Relaxed structures from a DFT study of these cases:
- the reaction O-H* + Ru(EtCp)2 → O-Ru(EtCp)* + EtCpH (Ru(EtCp)2 = bis(ethylcyclopentadienyl)ruthenium) on amorphous TiO2 with 4.1 OH per nm²
- the reaction Ru(EtCp)2 → Ru(EtCp)* + EtCp* (Ru(EtCp)2 = bis(ethylcyclopentadienyl)ruthenium) on amorphous TiO2 with 4.1 OH per nm²
- bis(ethylcyclopentadienyl)ruthenium adsorbed on amorphous TiO2 with 4.1 OH per nm²

They can include metastable forms and reference structures, such as a clean host or a free molecule. Learned potentials proposed many of the starting structures, and made any amorphous part.

A slab (C14H24O75RuTi36), relaxed in r2SCAN+rVV10 with the first 47 atoms held:
150
Lattice="13 0 0 -6.5 11.2583 0 0 0 35" pbc="T T F"
O 7.145 3.862 6
O -3.152 5.491 6.403
O 4.19 3.112 6.476
O 3.922 0.177 6.751
Ti 8.773 4.061 6.781
O -2.293 8.465 6.923
O 9.6 2.466 7.042
Ti 5.65 3.967 7.07
Ti -2.344 6.75 7.476
Ti 3.905 1.723 7.724
O 5.365 5.664 7.66
Ti -2.189 10.043 7.885
O -0.652 6.258 7.987
Ti 9.406 1.253 8.396
O 8.118 4.448 8.43
O 4.618 8.38 8.356
O 4.009 11.092 8.418
O 5.609 2.754 8.466
O 7.615 0.843 8.588
O 2.293 1.978 8.579
O -0.467 9.516 8.633
O -3.709 9.711 8.83
Ti 5.281 6.845 9.042
O 4.681 0.531 9.054
O -3.212 6.684 9.059
O 7.301 7.459 9.077
O 1.489 4.777 9.332
O 6.505 10.214 9.358
Ti 4.756 9.804 9.48
Ti 6.247 1.338 9.596
Ti 8.244 5.801 9.605
Ti 0.102 5.889 9.558
Ti -5.104 9.102 9.731
O 9.808 2.031 9.946
O 3.756 6.204 9.909
Ti 1.299 1.832 10.098
Ti 0.307 9.35 10.187
O 2.165 9.78 10.227
O -0.526 1.768 10.281
O 6.402 5.481 10.282
O 0.693 7.411 10.531
Ti 2.87 4.807 10.566
O -1.097 5.112 10.661
O 4.293 3.589 10.766
O 5.373 8.192 10.752
O -0.17 11.157 10.923
O 1.778 0.325 10.963
O 6.778 2.569 11.076
Ti 10.991 1.425 11.197
O 8.901 5.042 11.155
O 1.799 3.097 11.321
O -1.377 8.975 11.285
O 4.388 10.724 11.275
Ti 5.807 4.26 11.448
O -4.397 8.749 11.432
Ti -2.453 4.95 11.836
Ti 2.668 10.123 11.958
O 10.693 3.056 12.149
O 1.962 5.507 12.113
O 8.759 0.711 12.166
Ti 1.506 7.3 12.301
Ti -2.844 8.573 12.324
O 4.689 5.586 12.374
Ti 5.084 7.503 12.367
O 3.125 8.13 12.366
O 0.933 9.351 12.427
O -2.439 6.763 12.529
Ti -0.749 10.417 12.622
Ti 2.152 0.094 12.731
Ti 7.446 1.836 12.684
O -2.698 10.601 12.716
O 6.811 6.992 12.979
O 11.91 1.192 13.079
Ti 1.866 3.445 13.191
O 6.34 3.894 13.322
O 6.24 0.746 13.47
O 2.17 1.685 13.514
O 5.462 8.975 13.476
O -5.595 10.362 13.626
O -2.207 4.749 13.788
O 0.473 6.907 13.838
Ti -1.457 2.995 13.881
H 0.201 5.981 13.947
Ti 5.416 10.811 13.922
O 0.261 3.669 13.957
Ti 7.328 8.371 14.004
O -1.147 9.195 14.005
O 3.495 10.499 14.032
O 8.371 2.582 14.139
O -3.766 8.183 14.055
O 3.245 4.039 14.238
Ti 4.784 4.95 14.204
Ti -2.923 6.431 14.431
O 4.402 6.688 14.677
H 7.072 0.338 15.03
O 8.532 5.59 15.014
Ti 7.493 4.139 15.063
H -2.397 11.232 15.275
O 10.773 2.423 15.384
Ti -0.382 8.302 15.352
O 1.437 8.814 15.367
O -1.636 6.858 15.543
O 7.848 0.31 15.617
Ti 2.703 10.019 15.639
O 5.795 11.179 15.645
O 5.871 4.623 15.698
O 6.777 8.077 15.684
Ti 9.058 1.849 15.805
C 3.312 0.072 16.004
H 2.913 2.272 16.026
Ti 5.052 7.591 16.139
H 6.636 10.961 16.084
C 2.684 1.289 16.408
O 3.995 9.003 16.45
O 8.164 3.175 16.551
H -3.555 9.208 16.645
C -3.788 10.258 16.738
O 9.834 0.337 16.825
H 10.807 0.307 16.843
O -0.821 9.183 16.827
H -0.011 2.24 17.19
H -1.454 9.822 17.217
C 1.68 0.987 17.383
H 5.396 5.657 17.449
O 5.042 6.547 17.605
C -4.79 10.82 17.591
C 0.705 1.959 17.973
H 6.568 0.04 18.104
Ru 3.655 0.404 18.133
H 1.232 2.879 18.239
H 5.633 2.544 18.294
H 3.375 3.899 18.341
H -5.411 10.264 18.277
C 5.759 0.363 18.742
C 5.263 1.695 18.849
H 12.315 0.567 18.901
C -0.055 1.417 19.176
C 3.611 4.131 19.382
H 4.639 4.494 19.417
H -0.704 2.182 19.602
C -1.5 10.795 19.629
H 2.97 4.953 19.701
C 4.197 1.709 19.805
H -1.363 9.735 19.78
H 0.633 1.077 19.954
C 4.038 0.366 20.278
C 3.434 2.909 20.273
H 2.374 2.65 20.361
H 3.312 0.042 21.01
H 3.765 3.154 21.29

A slab (C14H24O75RuTi36), relaxed in r2SCAN+rVV10 with the first 47 atoms held:
150
Lattice="13 0 0 -6.5 11.2583 0 0 0 35" pbc="T T F"
O 7.145 3.862 6
O -3.152 5.491 6.403
O 4.19 3.112 6.476
O 3.922 0.177 6.751
Ti 8.773 4.061 6.781
O -2.293 8.465 6.923
O 9.6 2.466 7.042
Ti 5.65 3.967 7.07
Ti -2.344 6.75 7.476
Ti 3.905 1.723 7.724
O 5.365 5.664 7.66
Ti -2.189 10.043 7.885
O -0.652 6.258 7.987
Ti 9.406 1.253 8.396
O 8.118 4.448 8.43
O 4.618 8.38 8.356
O 4.009 11.092 8.418
O 5.609 2.754 8.466
O 7.615 0.843 8.588
O 2.293 1.978 8.579
O -0.467 9.516 8.633
O -3.709 9.711 8.83
Ti 5.281 6.845 9.042
O 4.681 0.531 9.054
O -3.212 6.684 9.059
O 7.301 7.459 9.077
O 1.489 4.777 9.332
O 6.505 10.214 9.358
Ti 4.756 9.804 9.48
Ti 6.247 1.338 9.596
Ti 8.244 5.801 9.605
Ti 0.102 5.889 9.558
Ti -5.104 9.102 9.731
O 9.808 2.031 9.946
O 3.756 6.204 9.909
Ti 1.299 1.832 10.098
Ti 0.307 9.35 10.187
O 2.165 9.78 10.227
O -0.526 1.768 10.281
O 6.402 5.481 10.282
O 0.693 7.411 10.531
Ti 2.87 4.807 10.566
O -1.097 5.112 10.661
O 4.293 3.589 10.766
O 5.373 8.192 10.752
O -0.17 11.157 10.923
O 1.778 0.325 10.963
O 6.778 2.57 11.075
Ti 10.991 1.426 11.198
O 8.902 5.042 11.155
O 1.799 3.097 11.32
O -1.376 8.976 11.286
O 4.39 10.723 11.279
Ti 5.807 4.26 11.449
O -4.398 8.749 11.431
Ti -2.452 4.95 11.837
Ti 2.667 10.123 11.958
O 1.962 5.505 12.115
O 8.759 0.709 12.166
O 10.693 3.056 12.15
Ti 1.505 7.299 12.302
Ti -2.846 8.573 12.324
O 4.69 5.583 12.381
Ti 5.084 7.5 12.366
O 3.125 8.127 12.367
O 0.933 9.35 12.429
O -2.44 6.764 12.528
Ti -0.751 10.417 12.622
Ti 2.15 0.093 12.729
Ti 7.446 1.837 12.682
O -2.7 10.6 12.716
O 6.814 6.991 12.975
O 11.916 1.193 13.077
Ti 1.869 3.446 13.19
O 6.343 3.89 13.322
O 6.239 0.747 13.468
O 2.175 1.684 13.511
O 5.457 8.961 13.486
O -5.605 10.361 13.615
O -2.198 4.753 13.788
O 0.468 6.909 13.837
Ti -1.454 2.996 13.881
H 0.198 5.983 13.947
Ti 5.413 10.808 13.913
O 0.267 3.666 13.959
Ti 7.323 8.367 14.005
O -1.149 9.198 14.004
O 3.497 10.493 14.032
O 8.376 2.58 14.136
O -3.768 8.184 14.054
O 3.247 4.031 14.242
Ti 4.785 4.943 14.21
Ti -2.922 6.433 14.431
O 4.401 6.675 14.692
H 7.076 0.335 15.018
O 8.538 5.588 15.016
Ti 7.499 4.134 15.062
H -2.615 11.227 15.231
O 10.774 2.424 15.382
Ti -0.385 8.309 15.355
O 1.435 8.808 15.372
O -1.641 6.868 15.549
O 7.851 0.306 15.607
Ti 2.703 10.012 15.64
O 5.782 11.16 15.64
O 5.879 4.616 15.701
O 6.78 8.054 15.684
Ti 9.063 1.844 15.801
C 3.136 0.019 16.007
H -6.332 11.192 16.041
H 2.604 2.192 16.066
Ti 5.056 7.584 16.147
C 2.461 1.196 16.454
O 8.168 3.168 16.548
O 3.991 8.993 16.455
H -3.546 9.14 16.657
O 9.832 0.329 16.823
H 10.805 0.293 16.845
O -0.821 9.207 16.822
C -3.844 10.17 16.779
H -1.485 9.82 17.203
C 1.565 0.811 17.503
H 5.472 5.672 17.45
O 5.075 6.541 17.618
C -4.818 10.649 17.713
H 6.526 0.325 17.849
Ru 3.602 0.39 18.103
H 0.907 1.47 18.053
H 5.351 2.721 18.131
H 8.107 7.856 18.138
H 6.378 9.642 18.177
H 2.426 3.506 18.392
C 5.741 0.565 18.55
C -5.646 9.824 18.648
C 5.118 1.838 18.707
H 3.831 4.439 18.906
C 7.989 8.491 19.019
C 2.935 3.928 19.26
H -4.025 8.644 19.464
H -5.853 10.412 19.548
C -1.359 10.921 19.483
H -1.094 9.883 19.617
C 4.127 1.737 19.737
H 2.289 4.685 19.704
H 7.363 7.951 19.729
C 4.15 0.384 20.213
C 3.27 2.84 20.274
H 2.351 2.403 20.675
H -2.977 11.247 20.998
H 3.789 3.292 21.128

A slab (C14H24O75RuTi36), relaxed in r2SCAN+rVV10 with the first 47 atoms held:
150
Lattice="13 0 0 -6.5 11.2583 0 0 0 35" pbc="T T F"
O 7.145 3.862 6
O -3.152 5.491 6.403
O 4.19 3.112 6.476
O 3.922 0.177 6.751
Ti 8.773 4.061 6.781
O -2.293 8.465 6.923
O 9.6 2.466 7.042
Ti 5.65 3.967 7.07
Ti -2.344 6.75 7.476
Ti 3.905 1.723 7.724
O 5.365 5.664 7.66
Ti -2.189 10.043 7.885
O -0.652 6.258 7.987
Ti 9.406 1.253 8.396
O 8.118 4.448 8.43
O 4.618 8.38 8.356
O 4.009 11.092 8.418
O 5.609 2.754 8.466
O 7.615 0.843 8.588
O 2.293 1.978 8.579
O -0.467 9.516 8.633
O -3.709 9.711 8.83
Ti 5.281 6.845 9.042
O 4.681 0.531 9.054
O -3.212 6.684 9.059
O 7.301 7.459 9.077
O 1.489 4.777 9.332
O 6.505 10.214 9.358
Ti 4.756 9.804 9.48
Ti 6.247 1.338 9.596
Ti 8.244 5.801 9.605
Ti 0.102 5.889 9.558
Ti -5.104 9.102 9.731
O 9.808 2.031 9.946
O 3.756 6.204 9.909
Ti 1.299 1.832 10.098
Ti 0.307 9.35 10.187
O 2.165 9.78 10.227
O -0.526 1.768 10.281
O 6.402 5.481 10.282
O 0.693 7.411 10.531
Ti 2.87 4.807 10.566
O -1.097 5.112 10.661
O 4.293 3.589 10.766
O 5.373 8.192 10.752
O -0.17 11.157 10.923
O 1.778 0.325 10.963
O 6.778 2.568 11.077
Ti 10.991 1.426 11.197
O 8.9 5.04 11.155
O 1.8 3.096 11.322
O -1.381 8.977 11.277
O 4.388 10.723 11.277
Ti 5.807 4.26 11.448
O -4.394 8.756 11.433
Ti -2.454 4.95 11.836
Ti 2.668 10.122 11.957
O 10.694 3.055 12.149
O 1.962 5.507 12.112
O 8.758 0.709 12.167
Ti 1.505 7.298 12.302
Ti -2.839 8.575 12.329
O 4.689 5.583 12.378
Ti 5.083 7.501 12.366
O 3.124 8.129 12.367
O 0.93 9.351 12.427
O -2.444 6.763 12.528
Ti -0.751 10.419 12.618
Ti 2.147 0.091 12.729
Ti 7.445 1.835 12.684
O -2.699 10.61 12.716
O 6.81 6.99 12.976
O 11.915 1.192 13.078
Ti 1.867 3.44 13.192
O 6.342 3.89 13.322
O 6.239 0.742 13.474
O 2.163 1.68 13.519
O 5.455 8.965 13.484
O -5.603 10.359 13.621
O -2.206 4.75 13.787
O 0.47 6.903 13.836
Ti -1.455 2.996 13.88
H 0.204 5.975 13.947
Ti 5.414 10.809 13.918
O 0.262 3.673 13.956
Ti 7.322 8.367 14.006
O -1.168 9.172 13.975
O 3.496 10.497 14.035
O 8.373 2.579 14.138
O -3.773 8.18 14.058
O 3.248 4.03 14.238
Ti 4.785 4.943 14.206
Ti -2.926 6.43 14.431
O 4.398 6.676 14.688
H 7.073 0.336 15.028
O 8.533 5.586 15.019
Ti 7.496 4.133 15.064
H 3.945 0.117 15.234
Ti -0.394 8.306 15.339
O 10.773 2.424 15.382
O 1.424 8.816 15.361
O -1.641 6.86 15.546
O 7.849 0.308 15.616
Ti 2.698 10.013 15.639
O 5.791 11.169 15.643
O 5.874 4.614 15.7
O 6.776 8.059 15.686
Ti 9.063 1.845 15.804
C 3.191 0.148 16.007
H -6.321 11.154 16.038
Ti 5.05 7.583 16.144
H 2.712 2.328 16.156
C 2.541 1.32 16.5
O 3.985 8.992 16.452
O 8.168 3.169 16.55
H -3.553 9.246 16.554
C -3.826 10.277 16.721
O 9.835 0.33 16.823
H 10.808 0.295 16.842
O -0.844 9.215 16.792
H -1.492 9.841 17.18
H 5.431 5.655 17.434
C 1.626 0.913 17.522
O 5.058 6.534 17.61
C -4.797 10.74 17.669
H 6.567 0.245 17.917
Ru 3.643 0.4 18.126
H 0.981 1.564 18.095
H 8.188 7.953 18.086
H 6.401 9.693 18.064
H 5.476 2.663 18.317
H 2.75 3.638 18.546
C 5.778 0.474 18.618
C -5.644 9.896 18.57
C 5.199 1.758 18.837
C 8.003 8.575 18.963
H 4.132 4.432 19.301
C 3.18 3.939 19.504
H -4.043 8.751 19.465
H -5.896 10.478 19.462
C -1.372 10.801 19.488
H 7.352 8.01 19.631
H -1.149 9.748 19.566
C 4.185 1.636 19.842
H 2.524 4.683 19.956
C 4.15 0.259 20.24
C 3.357 2.739 20.424
H 2.382 2.331 20.707
H -3.008 11.101 20.988
H 3.83 3.066 21.358

A slab (C14H24O75RuTi36), relaxed in r2SCAN+rVV10 with the first 47 atoms held:
150
Lattice="13 0 0 -6.5 11.2583 0 0 0 35" pbc="T T F"
O 7.145 3.862 6
O -3.152 5.491 6.403
O 4.19 3.112 6.476
O 3.922 0.177 6.751
Ti 8.773 4.061 6.781
O -2.293 8.465 6.923
O 9.6 2.466 7.042
Ti 5.65 3.967 7.07
Ti -2.344 6.75 7.476
Ti 3.905 1.723 7.724
O 5.365 5.664 7.66
Ti -2.189 10.043 7.885
O -0.652 6.258 7.987
Ti 9.406 1.253 8.396
O 8.118 4.448 8.43
O 4.618 8.38 8.356
O 4.009 11.092 8.418
O 5.609 2.754 8.466
O 7.615 0.843 8.588
O 2.293 1.978 8.579
O -0.467 9.516 8.633
O -3.709 9.711 8.83
Ti 5.281 6.845 9.042
O 4.681 0.531 9.054
O -3.212 6.684 9.059
O 7.301 7.459 9.077
O 1.489 4.777 9.332
O 6.505 10.214 9.358
Ti 4.756 9.804 9.48
Ti 6.247 1.338 9.596
Ti 8.244 5.801 9.605
Ti 0.102 5.889 9.558
Ti -5.104 9.102 9.731
O 9.808 2.031 9.946
O 3.756 6.204 9.909
Ti 1.299 1.832 10.098
Ti 0.307 9.35 10.187
O 2.165 9.78 10.227
O -0.526 1.768 10.281
O 6.402 5.481 10.282
O 0.693 7.411 10.531
Ti 2.87 4.807 10.566
O -1.097 5.112 10.661
O 4.293 3.589 10.766
O 5.373 8.192 10.752
O -0.17 11.157 10.923
O 1.778 0.325 10.963
O 6.778 2.569 11.075
Ti 10.991 1.425 11.198
O 8.901 5.041 11.155
O 1.8 3.095 11.323
O -1.378 8.977 11.283
O 4.388 10.723 11.277
Ti 5.807 4.261 11.449
O -4.397 8.751 11.432
Ti -2.453 4.95 11.836
Ti 2.667 10.122 11.958
O 1.962 5.507 12.112
O 8.758 0.709 12.166
O 10.693 3.055 12.15
Ti 1.505 7.298 12.301
Ti -2.843 8.573 12.325
O 4.688 5.583 12.378
Ti 5.082 7.5 12.365
O 3.124 8.129 12.366
O 0.932 9.351 12.428
O -2.441 6.763 12.527
Ti -0.751 10.418 12.622
Ti 2.149 0.093 12.729
Ti 7.445 1.836 12.683
O -2.7 10.603 12.719
O 6.811 6.988 12.972
O 11.916 1.192 13.077
Ti 1.869 3.44 13.193
O 6.341 3.891 13.323
O 6.238 0.746 13.47
O 2.17 1.68 13.522
O 5.458 8.965 13.479
O -5.601 10.36 13.618
O -2.201 4.751 13.787
O 0.468 6.903 13.835
Ti -1.454 2.995 13.881
H 0.201 5.976 13.945
Ti 5.416 10.809 13.916
O 0.265 3.669 13.958
Ti 7.324 8.366 13.998
O -1.154 9.19 13.998
O 3.499 10.497 14.031
O 8.373 2.58 14.137
O -3.769 8.181 14.054
O 3.248 4.031 14.24
Ti 4.785 4.945 14.208
Ti -2.922 6.431 14.43
O 4.397 6.678 14.688
H 7.074 0.333 15.021
O 8.538 5.588 15.018
Ti 7.497 4.136 15.063
H 3.906 0.173 15.237
Ti -0.382 8.303 15.346
O 10.771 2.424 15.38
O 1.438 8.808 15.361
O -1.641 6.865 15.548
O 7.851 0.305 15.609
Ti 2.705 10.013 15.637
O 5.791 11.167 15.641
O 5.878 4.625 15.699
O 6.779 8.055 15.677
Ti 9.061 1.844 15.801
C 3.159 0.145 16.017
H -6.327 11.147 16.048
Ti 5.056 7.582 16.144
H 2.56 2.292 16.223
O 3.997 8.996 16.447
C 2.45 1.268 16.543
O 8.165 3.168 16.549
H -3.461 9.222 16.519
C -3.784 10.233 16.714
O 9.833 0.33 16.821
H 10.806 0.296 16.844
O -0.812 9.197 16.819
H -1.476 9.811 17.197
H 5.448 5.68 17.495
C 1.575 0.787 17.571
O 5.069 6.562 17.629
C -4.77 10.617 17.682
H 6.549 0.2 17.912
H 8.2 7.788 17.872
Ru 3.627 0.379 18.132
H 6.458 9.535 18.113
H 0.905 1.392 18.165
H 5.466 2.642 18.223
C 5.766 0.461 18.607
C -5.555 9.698 18.567
C 5.193 1.755 18.776
C 8.117 8.351 18.803
H -3.878 8.486 19.209
H 7.534 7.748 19.499
H -5.748 10.198 19.52
C -1.388 10.828 19.517
H -1.17 9.777 19.635
C 4.192 1.662 19.791
H 3.57 2.474 20.134
C 4.136 0.308 20.26
H 1.461 0.792 20.771
H -3.532 10.014 21.107
C -3.221 11.03 21.364
C 2.059 0.631 21.671
H 2.35 1.61 22.056
H -2.608 10.938 22.269
H 1.427 0.156 22.421

A slab (C14H24O75RuTi36), relaxed in r2SCAN+rVV10 with the first 47 atoms held:
150
Lattice="13 0 0 -6.5 11.2583 0 0 0 35" pbc="T T F"
O 7.145 3.862 6
O -3.152 5.491 6.403
O 4.19 3.112 6.476
O 3.922 0.177 6.751
Ti 8.773 4.061 6.781
O -2.293 8.465 6.923
O 9.6 2.466 7.042
Ti 5.65 3.967 7.07
Ti -2.344 6.75 7.476
Ti 3.905 1.723 7.724
O 5.365 5.664 7.66
Ti -2.189 10.043 7.885
O -0.652 6.258 7.987
Ti 9.406 1.253 8.396
O 8.118 4.448 8.43
O 4.618 8.38 8.356
O 4.009 11.092 8.418
O 5.609 2.754 8.466
O 7.615 0.843 8.588
O 2.293 1.978 8.579
O -0.467 9.516 8.633
O -3.709 9.711 8.83
Ti 5.281 6.845 9.042
O 4.681 0.531 9.054
O -3.212 6.684 9.059
O 7.301 7.459 9.077
O 1.489 4.777 9.332
O 6.505 10.214 9.358
Ti 4.756 9.804 9.48
Ti 6.247 1.338 9.596
Ti 8.244 5.801 9.605
Ti 0.102 5.889 9.558
Ti -5.104 9.102 9.731
O 9.808 2.031 9.946
O 3.756 6.204 9.909
Ti 1.299 1.832 10.098
Ti 0.307 9.35 10.187
O 2.165 9.78 10.227
O -0.526 1.768 10.281
O 6.402 5.481 10.282
O 0.693 7.411 10.531
Ti 2.87 4.807 10.566
O -1.097 5.112 10.661
O 4.293 3.589 10.766
O 5.373 8.192 10.752
O -0.17 11.157 10.923
O 1.778 0.325 10.963
O 6.786 2.576 11.065
Ti 10.987 1.42 11.193
O 8.9 5.044 11.157
O 1.81 3.08 11.341
O -1.375 8.981 11.3
O 4.397 10.718 11.284
Ti 5.808 4.259 11.445
O -4.382 8.733 11.422
Ti -2.458 4.957 11.835
Ti 2.657 10.136 11.966
O 8.768 0.736 12.143
O 10.704 3.064 12.129
O 1.96 5.512 12.098
Ti 1.513 7.295 12.296
Ti -2.844 8.572 12.333
O 4.697 5.582 12.378
Ti 5.076 7.498 12.364
O 3.126 8.126 12.355
O 0.935 9.361 12.433
O -2.427 6.76 12.547
Ti -0.75 10.419 12.631
Ti 2.14 0.085 12.734
Ti 7.461 1.864 12.675
O -2.707 10.597 12.74
O 6.815 6.99 12.963
O 11.892 1.194 13.074
Ti 1.853 3.397 13.209
O 6.36 3.88 13.316
O 6.251 0.769 13.447
O 5.433 8.934 13.526
O 2.113 1.648 13.586
O -5.615 10.327 13.572
O -2.28 4.722 13.8
O 0.491 6.898 13.842
Ti -1.484 3.011 13.87
O 0.222 3.682 13.929
H 0.229 5.969 13.947
Ti 5.393 10.8 13.875
Ti 7.317 8.354 14.007
O -1.129 9.207 14.022
O 3.456 10.484 13.974
O 8.412 2.596 14.139
O -3.766 8.19 14.065
O 3.244 4.021 14.203
Ti 4.777 4.942 14.205
Ti -2.943 6.435 14.439
O 4.368 6.66 14.69
H 7.091 0.378 14.939
O 8.503 5.61 15.029
Ti 7.494 4.143 15.062
H 4.84 1.682 15.352
O 10.825 2.352 15.412
Ti -0.381 8.264 15.353
O 1.435 8.811 15.386
O 7.854 0.331 15.545
O -1.623 6.806 15.522
Ti 2.688 10.025 15.605
O 5.712 11.244 15.585
O 5.869 4.609 15.692
O 6.77 8.031 15.681
H -2.659 10.468 15.697
H 12.006 0.925 15.762
Ti 9.062 1.845 15.804
C 4.107 1.396 16.092
Ti 5.035 7.605 16.124
C 3.578 0.081 16.28
O 4.012 9.047 16.405
O 8.199 3.182 16.55
O -0.868 9.076 16.839
O 9.703 0.301 16.906
H -3.688 8.62 16.872
C 3.452 2.266 17.012
H 3.625 3.327 17.113
H 10.612 0.183 17.207
H -1.211 9.937 17.185
H -5.638 10.202 17.153
C 2.602 0.123 17.329
H 5.401 5.769 17.65
O 4.979 6.638 17.637
C 2.53 1.483 17.77
C -4.763 10.259 17.81
C -4.079 8.899 17.852
Ru 4.547 0.761 18.147
H 8.217 8.124 18.155
H 0.647 10.602 18.159
H 7.18 2.018 18.419
H 5.625 4.017 18.456
H -3.239 8.907 18.548
H 1.886 1.847 18.558
H -5.141 10.517 18.805
C -0.015 11.184 18.78
C 6.516 1.34 18.932
C 5.883 4.177 19.508
H 6.971 4.134 19.583
C -1.05 10.669 19.622
H -1.307 9.628 19.742
H 5.561 5.172 19.812
C 5.502 1.716 19.868
C 4.845 0.515 20.29
C 5.224 3.101 20.361
H 4.143 3.26 20.402
H 4.03 0.462 20.997
H 5.582 3.186 21.394

A slab (C14H24O75RuTi36), relaxed in r2SCAN+rVV10 with the first 47 atoms held:
150
Lattice="13 0 0 -6.5 11.2583 0 0 0 35" pbc="T T F"
O 7.145 3.862 6
O -3.152 5.491 6.403
O 4.19 3.112 6.476
O 3.922 0.177 6.751
Ti 8.773 4.061 6.781
O -2.293 8.465 6.923
O 9.6 2.466 7.042
Ti 5.65 3.967 7.07
Ti -2.344 6.75 7.476
Ti 3.905 1.723 7.724
O 5.365 5.664 7.66
Ti -2.189 10.043 7.885
O -0.652 6.258 7.987
Ti 9.406 1.253 8.396
O 8.118 4.448 8.43
O 4.618 8.38 8.356
O 4.009 11.092 8.418
O 5.609 2.754 8.466
O 7.615 0.843 8.588
O 2.293 1.978 8.579
O -0.467 9.516 8.633
O -3.709 9.711 8.83
Ti 5.281 6.845 9.042
O 4.681 0.531 9.054
O -3.212 6.684 9.059
O 7.301 7.459 9.077
O 1.489 4.777 9.332
O 6.505 10.214 9.358
Ti 4.756 9.804 9.48
Ti 6.247 1.338 9.596
Ti 8.244 5.801 9.605
Ti 0.102 5.889 9.558
Ti -5.104 9.102 9.731
O 9.808 2.031 9.946
O 3.756 6.204 9.909
Ti 1.299 1.832 10.098
Ti 0.307 9.35 10.187
O 2.165 9.78 10.227
O -0.526 1.768 10.281
O 6.402 5.481 10.282
O 0.693 7.411 10.531
Ti 2.87 4.807 10.566
O -1.097 5.112 10.661
O 4.293 3.589 10.766
O 5.373 8.192 10.752
O -0.17 11.157 10.923
O 1.778 0.325 10.963
O 6.779 2.569 11.074
Ti 10.989 1.422 11.195
O 8.903 5.041 11.156
O 1.808 3.085 11.335
O -1.391 8.981 11.26
O 4.383 10.726 11.271
Ti 5.807 4.259 11.446
O -4.387 8.755 11.434
Ti -2.454 4.955 11.84
Ti 2.662 10.124 11.961
O 10.698 3.055 12.144
O 1.962 5.514 12.101
O 8.763 0.717 12.165
Ti 1.504 7.296 12.301
Ti -2.825 8.576 12.331
O 4.689 5.59 12.369
Ti 5.072 7.506 12.362
O 3.124 8.132 12.367
O 0.928 9.358 12.423
O -2.442 6.761 12.539
Ti -0.755 10.433 12.615
Ti 2.151 0.097 12.732
Ti 7.45 1.84 12.683
O -2.697 10.621 12.721
O 6.796 6.994 12.999
O 11.914 1.182 13.085
Ti 1.866 3.417 13.203
O 6.337 3.895 13.318
O 5.459 8.999 13.442
O 6.243 0.746 13.468
O 2.156 1.666 13.575
O -5.581 10.356 13.627
O -2.239 4.739 13.799
O 0.48 6.899 13.837
Ti -1.466 2.997 13.873
O 0.247 3.688 13.923
O -1.184 9.128 13.921
Ti 5.401 10.806 13.924
H 0.223 5.97 13.956
Ti 7.327 8.379 14.001
O 3.477 10.487 14.029
O 8.368 2.59 14.137
O -3.78 8.178 14.068
O 3.249 4.044 14.216
Ti 4.786 4.953 14.196
Ti -2.93 6.435 14.444
O 4.4 6.693 14.675
H 7.047 0.344 15.047
O 8.522 5.607 15.037
Ti 7.497 4.144 15.067
Ti -0.419 8.317 15.321
H 4.174 1.953 15.377
O 10.771 2.376 15.36
O 1.406 8.827 15.358
O -1.628 6.854 15.548
O 7.843 0.313 15.607
Ti 2.682 10.015 15.639
O 5.872 4.624 15.69
O 6.728 8.173 15.691
O 5.787 11.105 15.674
Ti 9.052 1.84 15.801
H 2.028 0.417 15.905
H 6.271 10.395 16.126
Ti 5.031 7.576 16.151
C 4.043 1.338 16.254
H 0.34 3.454 16.391
C 2.905 0.516 16.53
O 8.174 3.178 16.548
O 3.965 8.979 16.462
O -0.896 9.28 16.723
O 9.815 0.33 16.831
H 10.787 0.307 16.859
H -3.89 8.564 16.933
H -1.396 10.032 17.077
H 2.611 4.764 17.182
C 4.958 1.206 17.345
H -1.856 4.249 17.292
H 5.914 1.7 17.44
C 0.076 3.252 17.433
H 5.411 5.621 17.417
H -0.352 2.246 17.453
O 5.064 6.509 17.6
C -3.402 11.127 17.794
C -0.959 4.273 17.914
H -0.554 5.286 17.877
C 2.466 4.113 18.032
C -3.915 8.675 18.019
Ru 3.091 2.021 18.098
H -5.334 10.31 18.095
C 4.38 0.296 18.295
C 1.317 3.288 18.26
H 8.367 7.953 18.413
H -2.924 8.422 18.399
C -4.304 10.104 18.409
H -1.253 4.07 18.946
C 3.377 3.933 19.116
H 4.326 4.431 19.239
H -1.676 11.243 19.229
C 1.53 2.6 19.497
H -4.29 10.209 19.497
H 0.842 1.902 19.952
C 2.799 2.994 20.022
H 3.243 2.646 20.942
